Relaxed structures: amorphous Ge16As6Se69.4Te8.6

A learned potential made each cell by melting and quenching, and set its density. DFT then relaxed only the atoms.

A cell of the glass (As4Ge13Se55Te7), relaxed in r2SCAN-D3:
79
Lattice="13.6963 0 0 0 13.6963 0 0 0 13.6963" pbc="T T T"
Ge 2.284 4.453 0.228
Se 8.158 4.947 0.471
Ge 0.235 0.578 0.683
As 10.439 0.17 0.777
Se 10.276 11.412 1.018
Se 3.911 9.604 1.062
Se 0.118 4.506 1.219
Te 6.572 0.338 1.422
Se 2.278 1.218 1.733
Se 7.86 8.713 1.665
Se 3.408 5.781 1.878
Se 12.205 0.821 2.296
Se 8.897 0.902 2.436
Se 9.556 4.618 2.431
Se 6.571 7.026 2.703
Ge 1.411 5.282 3.056
Se 5.279 3.372 3.245
Se 13.557 11.071 3.544
As 8.708 9.737 3.647
Ge 8.412 6.067 3.911
Se 0.676 7.3 4.094
Te 6.122 1.172 4.296
Se 0.967 13.006 4.263
Se 1.654 3.566 4.661
Se 9.738 7.913 4.705
Te 6.153 9.638 4.666
Se 10.487 12.48 4.796
Se 11.644 4.807 4.897
Se 3.087 12.152 4.859
Ge 3.984 3.83 5.161
Se 12.04 10.776 5.302
Se 4.032 6.127 5.848
Se 6.291 11.945 5.828
Se 7.78 4.865 5.871
Ge 13.247 6.257 5.89
Se 9.478 2.033 6.373
Ge 11.099 0.311 6.526
Se 13.04 1.671 6.654
Ge 11.389 3.389 6.799
Te 2.703 10.621 6.821
Te 4.425 1.918 6.883
Ge 6.147 6.274 6.857
Se 6.582 8.645 6.987
Se 8.151 11.889 7.339
Se 12.381 7.849 7.416
Se 0.769 5.034 7.499
Se 10.856 12.65 8.488
Se 3.885 11.852 8.724
Se 11.028 4.575 8.831
Se 3.457 3.116 8.999
As 12.911 6.101 9.028
Se 9.39 8.399 9.132
Se 6.164 6.019 9.212
Se 0.683 13.614 9.423
Se 7.343 2.221 9.454
Se 7.401 11.581 9.534
Ge 5.562 3.769 9.787
Se 2.903 8.361 9.821
Se 7.332 9.245 9.921
Te 10.761 1.002 9.965
Se 1.015 9.714 10.073
Ge 2.054 11.896 10.244
Se 10.578 7.905 11.072
As 12.771 13.598 11.222
Se 11.695 9.909 11.604
Se 2.219 5.302 11.703
Ge 7.49 2.344 11.839
Ge 3.165 7.428 12.008
Se 5.661 3.883 12.17
Se 9.906 11.201 12.406
Se 13.305 1.875 12.475
Se 2.811 12.356 12.466
Se 7.374 0.113 12.566
Se 9.382 3.637 12.646
Se 5.488 7.386 12.575
Se 5.331 9.716 12.929
Se 3.241 2.313 13.609
Se 2.008 8.723 13.663
Te 0.65 11.775 13.684

A cell of the glass (As6Ge13Se57Te7), relaxed in r2SCAN-D3:
83
Lattice="13.9082 0 0 0 13.9082 0 0 0 13.9082" pbc="T T T"
Ge 5.264 10.721 0.501
Se 5.839 2.338 0.628
Se 8.641 4.636 0.689
Se 3.989 0.874 0.893
Se 1.907 6.415 0.957
Se 0.825 3.101 1.193
Se 9.73 10.846 1.163
As 13.622 11.679 1.359
Se 9.279 0.734 1.646
Ge 7.295 6.391 1.67
Se 2.062 12.388 1.682
Se 5.083 5.584 1.797
As 3.743 7.611 1.95
Te 10.744 4.826 2.061
Se 13.86 9.366 2.063
Ge 9.119 12.525 2.701
Se 5.881 10.232 2.76
Se 8.242 1.858 3.429
Se 8.146 7.265 3.737
Te 6.662 12.445 3.665
Se 13.228 6.076 3.906
Se 12.185 1.813 3.96
Ge 10.21 3.117 3.96
Se 2.837 7.545 4.204
Se 1.612 5.577 4.449
Se 10.728 12.044 4.421
Se 0.595 12.388 4.581
Se 12.5 7.951 5.032
Se 7.776 5.421 5.152
Se 3.731 0.318 5.382
Ge 11.506 0.118 5.451
Se 2.74 12.131 5.467
Se 9.884 4.577 5.821
Se 13.425 13.194 6.577
Se 9.916 0.751 7.094
Se 7.045 2.401 7.068
Se 5.015 10.482 7.075
Te 3.236 6.176 7.234
Se 1.258 9.341 7.156
Se 4.751 2.933 7.308
Se 12.544 3.744 7.428
Te 11.534 7.412 7.394
Te 9.64 9.354 7.43
Se 3.689 0.903 7.707
Se 0.903 2.987 7.73
As 7.289 8.145 7.814
Ge 3.269 9.57 8.41
Ge 11.209 2.122 8.552
As 13.538 10.231 8.709
Se 1.864 4.719 8.917
Se 6.588 10.229 8.905
Se 4.138 7.468 9.231
Ge 7.503 2.978 9.353
Se 8.276 6.612 9.389
Se 1.016 12.001 9.607
Se 12.512 0.455 9.679
As 6.383 5.162 9.657
Se 9.773 3.228 10.055
Te 10.508 11.795 10.129
Se 0.1 8.399 10.315
Se 2.863 10.793 10.407
Se 6.347 1.405 10.712
Se 12.036 7.33 10.901
Te 8.831 9.847 11.192
Se 13.806 3.851 11.334
Ge 13.279 1.586 11.634
Se 3.183 3.447 11.981
Se 6.483 5.094 12.051
Se 9.787 13.402 12.054
Ge 5.471 2.964 12.289
Se 1.168 0.245 12.379
Se 1.548 7.53 12.852
Se 13.528 11.125 12.94
Ge 8.612 11.624 13.089
Se 11.57 7.812 13.224
Se 5.484 8.671 13.155
Se 11.674 1.946 13.339
Se 6.457 12.533 13.459
Ge 2.258 1.99 13.587
As 12.963 3.973 13.638
Ge 13.648 8.875 13.676
Se 7.624 8.029 13.831
Se 2.955 11.021 13.885

A cell of the glass (As4Ge13Se56Te7), relaxed in r2SCAN-D3:
80
Lattice="13.7554 0 0 0 13.7554 0 0 0 13.7554" pbc="T T T"
Te 10.113 5.724 0.042
Se 1.712 9.203 0.004
Se 10.247 11.316 0.113
Te 7.769 1.623 0.27
Se 5.951 3.348 0.427
Se 11.466 3.545 0.413
Te 12.79 11.531 0.406
Se 4.553 6.65 0.502
Ge 3.459 13.688 0.541
Se 0.78 5.624 0.787
Se 12.389 0.151 1.309
Ge 2.403 7.308 1.278
Se 1.767 12.265 1.491
Ge 9.516 2.973 1.688
Se 8.808 5.197 2.195
As 0.757 0.558 2.331
Se 8.473 8.701 2.304
Ge 9.459 10.84 2.3
Ge 5.054 2.727 2.524
Se 4.422 0.457 2.642
Se 7.758 12.463 2.583
Se 12.34 8.053 2.759
Se 3.055 3.983 2.953
Se 4.46 10.743 3.169
Se 12.432 5.763 3.493
Se 10.152 1.772 3.623
Se 12.423 2.662 3.58
Se 2.103 7.722 3.61
Ge 6.59 11.115 4.127
Se 10.76 11.238 4.257
Se 6.578 3.001 4.356
Se 5.973 7.351 4.358
Ge 4.073 8.78 4.383
As 7.75 8.939 4.595
Se 0.564 13.427 4.577
Ge 11.895 9.214 4.747
Se 3.711 4.922 5.034
Se 13.556 1.781 5.4
Se 4.818 3.07 5.923
Ge 12.014 5.893 5.855
Se 0.128 9.943 5.911
Se 6.15 12.405 6.082
Se 10.712 7.821 6.277
Se 3.32 9.322 6.579
Se 8.143 13.548 6.576
Se 10.671 4.075 6.694
Te 0.594 5.543 6.895
Se 12.943 11.795 6.964
Se 5.233 6.244 7.698
Se 9.583 12.206 7.794
Te 5.43 8.762 7.87
Se 3.031 13.257 8.225
Ge 11.801 3.616 8.75
Se 12.723 1.376 8.774
Se 8.423 8.545 8.95
Se 13.398 5.321 9.23
As 12.931 8.782 9.225
Se 12.457 11.139 9.237
Se 4.924 12.321 9.231
Se 2.812 1.537 9.344
As 8.444 4.869 9.542
Se 3.956 5.659 9.631
Se 1.596 8.559 9.734
Se 9.818 6.814 9.768
Se 8.373 12.238 9.915
Se 10.272 3.64 10.575
Se 5.266 3.982 10.56
Te 8.927 10.069 10.998
Se 13.024 1.25 11.114
Ge 1.609 0.696 11.232
Se 4.772 9.3 11.315
Ge 4.017 11.577 11.329
Se 1.687 12.074 11.375
Se 7.11 5.095 11.525
Se 12.335 8.69 11.591
Ge 0.834 8.011 11.897
Se 1.18 5.671 12.238
Se 5.194 12.611 13.132
Se 2.415 1.778 13.214
Te 5.647 8.837 13.662

A cell of the glass (As6Ge13Se57Te7), relaxed in r2SCAN-D3:
83
Lattice="13.9082 0 0 0 13.9082 0 0 0 13.9082" pbc="T T T"
Se 12.045 6.56 0.441
Te 0.461 11.052 0.466
Te 4.937 5.644 0.569
Ge 3.023 9.984 0.78
Se 3.154 13.569 0.81
Se 8.315 7.095 1.021
As 2.407 6.331 1.236
Se 8.672 12.743 1.235
As 8.538 10.299 1.287
Se 5.561 3.335 1.464
Se 0.982 13.343 1.596
Se 4.213 11.757 1.86
Se 10.817 9.887 2.159
Se 11.595 1.304 2.428
Se 3.224 8.325 2.397
As 6.676 7.027 2.553
Se 9.739 2.635 2.953
Se 13.885 4.217 2.962
Se 2.198 4.925 3.168
Se 13.703 8.021 3.172
Se 7.375 10.593 3.425
Se 6.247 0.705 3.748
Se 7.188 4.969 3.811
Se 10.496 6.128 3.85
Ge 10.345 8.527 4.008
Ge 12.84 6.036 4.135
Se 1.019 10.989 4.23
Ge 8.508 1.125 4.355
As 11.973 0.141 4.502
Se 7.999 8.657 4.587
Se 9.807 13.094 4.741
Se 1.521 0.817 5.176
Ge 13.652 9.221 5.237
Se 4.617 7.315 5.376
Se 2.052 12.519 5.717
Ge 5.919 5.356 5.771
Ge 5.848 1.759 5.89
Se 11.411 9.525 5.927
Se 4.341 3.592 6.013
Se 11.871 1.976 6.082
Se 8.103 2.288 6.389
Se 13.161 6.052 6.491
Se 0.904 7.694 6.665
Ge 0.079 1.454 7.012
Se 4.905 0.222 7.469
Se 2.902 10.037 7.54
Se 7.459 5.34 7.576
Ge 4.472 8.218 7.583
Se 0.929 3.306 8.254
Te 7.941 12.255 8.444
Se 6.53 8.971 8.465
Se 10.388 12.876 8.734
Se 0.058 13.714 8.729
Se 3.967 6.489 9.106
Se 10.713 7.358 9.071
Se 6.524 0.398 9.15
Ge 6.372 6.704 9.192
Se 10.667 5.068 9.343
Se 1.492 9.513 9.32
Ge 0.517 1.787 10.021
Se 5.366 3.496 10.268
Te 11.187 11.021 10.29
Se 4.356 11.996 10.253
Te 8.992 8.501 10.796
Se 8.569 2.017 11.09
Ge 2.686 10.575 11.085
Ge 12.128 4.677 11.208
Se 7.513 6.471 11.234
Se 0.183 6.063 11.302
Se 12.546 2.337 11.378
Se 2.362 1.416 11.485
Te 3.149 3.814 11.453
Se 0.756 11.751 11.985
As 6.86 3.299 12.204
Se 5.452 12.22 12.339
Te 12.952 8.02 12.523
Se 3.438 8.941 12.631
Se 6.968 10.481 12.623
Se 11.04 11.925 12.663
As 8.761 12.878 12.759
Se 10.663 5.183 13.049
Se 9.583 1.339 13.077
Se 5.535 1.801 13.568

A cell of the glass (As4Ge13Se56Te7), relaxed in r2SCAN-D3:
80
Lattice="13.7554 0 0 0 13.7554 0 0 0 13.7554" pbc="T T T"
Te 0.181 11.61 0.087
Se 13.686 0.411 0.213
Se 4.507 2.126 0.298
As 9.707 9.354 0.442
Se 9.553 4.1 0.515
Se 1.398 3.326 0.793
As 2.416 5.546 0.818
Se 7.477 10.045 1.085
Ge 11.555 0.081 1.267
Ge 0.242 6.455 1.623
Se 4.023 0.55 1.99
Se 5.459 4.955 1.997
Se 9.94 7.553 2.11
Se 4.358 8.576 2.208
Se 0.316 8.737 2.295
Se 11.663 11.874 2.422
Se 10.931 1.992 2.586
Ge 1.133 3.39 3.2
Ge 2.366 8.864 3.501
Se 13.352 5.159 3.557
Te 5.755 6.927 3.562
Ge 4.465 1.908 3.931
Se 6.773 2.551 3.925
Se 8.854 8.42 3.984
Se 2.549 11.176 4.004
Se 3.259 3.959 4.179
Se 0.644 1.337 4.296
Se 7.727 0.516 4.58
Ge 12.034 1.498 4.56
Te 10.88 9.596 5.147
Se 2.452 7.368 5.333
Te 0.412 11.696 5.307
Te 6.61 10.783 5.49
Se 11.161 13.344 5.717
Se 3.984 0.499 5.806
Se 11.344 3.191 6.099
Se 0.294 7.988 6.172
Se 5.592 8.737 6.435
Ge 7.2 0.546 6.91
Se 5.221 1.844 7.264
Ge 10.87 1.251 7.4
Se 7.297 7.227 7.486
Te 9.701 9.679 7.55
Se 1.169 11.376 7.65
Se 1.452 3.53 7.653
Se 6.558 12.141 7.699
Se 5.866 5.471 7.845
Se 0.602 9.038 8.164
Se 8.758 1.428 8.474
Se 1.738 5.612 8.689
Se 10.655 7.702 8.938
Se 12.609 1.009 9.014
As 13.199 3.341 8.986
Se 4.455 10.024 9.946
Se 8.898 11.529 10.018
Se 5.37 5.778 10.214
Se 4.098 13.714 10.575
Se 10.236 3.238 10.764
Se 4.403 3.691 10.772
Se 8.09 4.335 10.758
Ge 2.207 4.65 10.824
Ge 10.86 8.746 11.06
Se 10.96 11.107 11.117
Se 0.502 3.006 11.178
Se 6.036 8.876 11.285
Se 1.061 11.451 11.424
Ge 3.42 11.54 11.478
Se 7.453 12.518 11.585
Se 2.923 1.257 12.021
Se 12.982 8.114 11.962
Se 2.129 6.454 12.358
Se 9.067 7.9 12.357
Ge 6.491 10.674 12.773
As 10.979 2.677 12.971
Ge 7.58 3.946 13.024
Se 9.988 0.474 13.222
Te 12.135 6.272 13.533
Se 6.791 1.695 13.58
Se 6.201 5.749 13.624
Se 4.366 11.377 13.628

A cell of the glass (As4Ge13Se55Te7), relaxed in r2SCAN-D3:
79
Lattice="13.6963 0 0 0 13.6963 0 0 0 13.6963" pbc="T T T"
Se 13.513 4.159 0.51
Se 9.927 2.527 0.57
Ge 2.005 3.196 0.633
Se 8.148 13.008 0.807
Se 5.112 10.542 0.941
Se 4.117 6.168 1.038
Se 0.956 8.141 0.986
Se 12.159 10.721 1.054
Se 1.902 0.882 1.193
As 5.63 12.855 1.219
Ge 8.434 1.481 2.067
Se 6.286 2.442 2.123
Se 3.28 4.325 2.289
Se 8.934 11.289 2.264
Ge 0.232 9.883 2.432
Se 2.022 11.392 2.602
Te 2.568 1.102 3.698
Se 11.663 2.753 3.81
Se 12.731 13.144 3.823
Se 10.255 6.25 3.903
Se 6.907 7.666 4.191
As 7.454 11.141 4.165
Se 9.056 0.951 4.283
Se 0.226 5.462 4.336
Se 5.806 5.63 4.484
As 1.257 12.618 4.531
Se 13.059 9.434 4.574
Se 6.997 13.492 4.575
Ge 11.746 4.812 5.082
Se 9.637 10.624 5.088
Ge 12.532 1.234 5.404
Se 2.865 7.508 5.421
Ge 0.487 7.523 5.475
Ge 8.802 7.059 5.558
Se 3.962 11.014 5.876
Te 1.162 2.004 6.359
Te 5.722 2.117 6.599
Se 9.347 9.042 6.785
Ge 5.908 5.822 6.874
Se 11.025 0.674 7.147
Ge 3.664 8.961 7.104
Se 11.351 4.417 7.29
Se 8.241 5.534 7.287
Se 3.771 12.678 7.517
Se 13.16 7.679 7.576
Se 4.672 4.046 7.905
Se 5.672 7.967 7.857
Se 13.504 11.753 7.888
Se 7.647 12.703 8.083
Se 7.571 1.34 8.249
Te 0.069 5.349 8.436
Ge 12.678 0.12 8.754
Ge 1.994 11.702 8.802
Se 0.609 1.835 8.921
Se 2.505 9.424 9.121
Se 2.434 6.121 9.455
Te 6.048 11.588 9.727
Se 11.204 8.264 10.26
Se 11.297 0.065 10.734
Se 2.095 12.928 10.846
Se 5.654 5.76 11.161
Se 13.133 9.298 11.186
Se 8.151 8.528 11.318
Se 11.298 6.277 11.456
Se 1.971 6.936 11.631
Se 7.654 10.805 11.577
Se 3.106 3.243 12.246
Se 12.941 3.233 12.156
Se 6.859 1.41 12.313
Ge 3.653 5.547 12.455
Se 4.265 10.049 12.492
Te 1.927 11.02 12.519
Te 12.739 0.669 12.692
Se 6.823 7.155 12.695
Se 5.033 0.045 12.76
Ge 12.669 8.772 13.488
As 6.331 3.419 13.623
Se 8.542 4.348 13.614
Se 10.908 7.172 13.608
